Relaxed surfaces of RbCeTe2 (R-3m)

Miller indices refer to the conventional cell with roughly a = 4.6 Å, c = 25.1 Å. A slab's termination, or an adsorbate's site, needn't be the most stable one. Unless it was free, the lattice is the bulk crystal's, which may come from another functional.

A (10-14) slab (4 Ce, 4 Rb and 8 Te atoms, net moment 4 μB), relaxed in PBEsol:
16
Lattice="4.6062 0 0 0 9.9298 0 0 0 26.402" pbc="T T F"
Te 0 6.347 7.913
Rb 2.303 3.477 8.001
Te 0 0.629 8.35
Ce 2.303 8.379 8.39
Rb 0 5.637 11.447
Te 2.303 8.454 11.448
Ce 0 0.718 11.53
Te 2.303 2.865 11.689
Te 0 0.655 14.713
Ce 2.303 2.802 14.872
Te 0 4.996 14.954
Rb 2.303 7.812 14.955
Ce 0 5.071 18.012
Te 2.303 2.891 18.052
Rb 0 0.043 18.401
Te 2.303 7.102 18.489

A (0001) slab (4 Ce, 4 Rb and 8 Te atoms, net moment 4 μB), relaxed in PBEsol:
16
Lattice="4.6062 0 0 0 7.9781 0 0 0 32.6704" pbc="T T F"
Rb 0 0.012 8.333
Te 0 2.684 10.427
Te 2.303 6.621 10.418
Ce 2.303 1.351 12.142
Ce 0 5.296 12.149
Te 2.303 3.994 13.878
Te 0 7.971 13.856
Rb 0 2.647 16.341
Rb 2.303 6.661 16.329
Te 2.303 1.337 18.814
Te 0 5.313 18.792
Ce 2.303 4.012 20.521
Ce 0 7.957 20.528
Te 2.303 6.624 22.243
Te 0 2.687 22.253
Rb 2.303 1.317 24.338

A (10-17) slab (8 Ce, 8 Rb and 16 Te atoms, net moment 8 μB), relaxed in PBEsol:
32
Lattice="9.2123 0 0 -2.3031 12.5278 0 0 0 26.5799" pbc="T T F"
Rb 6.902 12.047 8.003
Te 0.007 9.716 8.966
Te 4.598 9.715 8.987
Te 0.004 5.567 9.626
Ce 2.298 7.68 9.597
Ce 6.915 7.67 9.636
Te 4.602 5.598 9.65
Rb 2.349 2.962 10.513
Rb 6.864 2.96 10.493
Te 4.617 0.326 11.546
Te -0.007 0.35 11.478
Ce 4.595 10.74 11.98
Ce 0.013 10.754 11.965
Te 2.298 8.61 12.511
Te 6.916 8.626 12.539
Rb 0 5.915 13.277
Rb 4.606 5.94 13.303
Te 6.903 3.229 14.041
Te 2.308 3.245 14.068
Ce 0.011 1.115 14.6
Ce 4.593 1.101 14.615
Te -0.01 11.529 15.034
Te 4.614 11.505 15.102
Rb 2.258 8.893 16.067
Rb 6.955 8.895 16.087
Ce 6.904 4.185 16.944
Te 0.004 6.257 16.93
Ce 2.309 4.175 16.983
Te 4.602 6.288 16.954
Te 0.008 2.14 17.593
Te 4.599 2.139 17.614
Rb 4.613 12.335 18.577

A (10-11) slab (6 Ce, 6 Rb and 12 Te atoms, net moment 6 μB), relaxed in PBEsol:
24
Lattice="8.7968 0 0 2.4119 8.891 0 0 0 27.7195" pbc="T T F"
Rb 2.675 8.834 7.918
Te 3.29 1.469 8.803
Te 4.47 5.971 8.826
Ce 5.374 3.326 10.102
Ce 6.62 7.739 10.138
Te 6.8 0.561 10.869
Te 7.932 4.987 10.921
Rb 1.186 2.12 11.712
Rb 2.347 6.467 11.718
Te 4.282 3.606 12.95
Te 5.479 8.065 12.955
Ce 5.604 0.866 13.86
Ce 6.81 5.312 13.86
Te 8.142 2.558 14.764
Te 9.339 7.017 14.769
Rb 2.477 4.156 16.001
Rb 3.638 8.503 16.007
Te 5.688 5.636 16.799
Te 4.408 1.171 16.85
Ce 7.001 2.884 17.581
Ce 8.247 7.297 17.617
Te 7.918 0.263 18.917
Te 9.15 4.652 18.893
Rb 2.148 1.789 19.802
